Relaxed structures: GaP/Al0.4375Ga0.5625As0.125P0.875 on GaP(001)

Each layer is strained to the substrate's lattice, and an alloy is one quasirandom cell.

A superlattice of the two layers (Al12As3Ga36P45), relaxed in r2SCAN:
96
Lattice="7.6863 0 0 0 7.6863 0 0 0 32.8359" pbc="T T T"
Ga 7.673 0.003 0.688
Ga 3.845 3.842 0.668
Ga 7.685 3.838 0.675
Ga 3.856 7.685 0.68
P 1.923 0 2.03
P 1.924 3.842 2.029
P 5.763 3.841 2.034
P 5.763 0.001 2.052
Ga 1.924 1.921 3.392
Ga 5.763 1.925 3.401
Ga 1.922 5.764 3.39
Ga 5.764 5.76 3.398
P 0.002 1.922 4.753
P 3.841 1.922 4.757
P 0.002 5.763 4.753
P 3.841 5.763 4.754
Ga 0.001 -0.001 6.112
Ga 0.002 3.843 6.113
Ga 3.842 3.843 6.115
Ga 3.843 7.685 6.113
P 1.921 -0.001 7.472
P 5.765 0 7.472
P 1.921 3.843 7.473
P 5.765 3.843 7.473
Ga 1.922 1.922 8.831
Ga 5.765 1.921 8.833
Ga 1.922 5.764 8.832
Ga 5.765 5.764 8.833
P 0.002 1.923 10.191
P 3.842 1.923 10.191
P 0.002 5.764 10.192
P 3.842 5.763 10.191
Ga 0.005 0 11.548
Ga 3.839 0 11.548
Ga 0.001 3.843 11.553
Ga 3.842 3.843 11.553
P 1.922 0.001 12.916
P 5.765 0 12.895
P 1.922 3.843 12.915
P 5.765 3.843 12.911
Ga 1.924 1.925 14.28
Ga 5.763 1.914 14.26
Ga 1.921 5.763 14.275
Ga 5.766 5.773 14.259
P 3.853 1.914 15.632
P 7.676 1.912 15.632
P 3.852 5.777 15.63
P 7.678 5.776 15.633
Al 3.847 0.002 17.014
Al 7.682 0.001 17.017
Ga 3.886 3.848 16.971
Ga 7.645 3.844 16.973
P 1.923 0.003 18.383
P 5.762 0.003 18.388
As 1.925 3.841 18.383
P 5.762 3.839 18.381
Al 1.922 1.882 19.798
Al 5.763 1.922 19.763
Al 1.925 5.805 19.785
Ga 5.759 5.761 19.75
P 3.851 1.918 21.148
P 7.677 1.92 21.144
P 3.85 5.77 21.141
P 7.677 5.773 21.121
Ga 3.845 3.848 22.509
Ga 7.684 3.861 22.494
Ga 3.854 7.683 22.518
Al 7.68 7.677 22.5
P 1.914 3.853 23.865
P 5.772 3.853 23.868
P 1.915 7.675 23.867
P 5.775 7.676 23.87
Al 1.879 1.924 25.214
Ga 5.802 1.918 25.208
Ga 5.765 5.767 25.246
Ga 1.921 5.761 25.252
As 3.845 1.912 26.62
P 7.679 1.914 26.618
P 3.849 5.774 26.617
P 7.68 5.773 26.616
Ga 7.645 3.848 27.966
Ga 3.885 3.888 28.005
Al 3.848 7.643 28.046
Al 7.681 7.683 28.004
As 1.911 3.849 29.4
P 5.775 3.85 29.394
P 1.911 7.678 29.391
P 5.775 7.676 29.397
Al 1.921 1.877 30.798
Al 5.765 1.918 30.759
Al 1.912 5.807 30.81
Ga 5.777 5.761 30.776
P 3.853 1.914 32.141
P 7.676 1.914 32.144
P 3.853 5.77 32.144
P 7.679 5.77 32.164
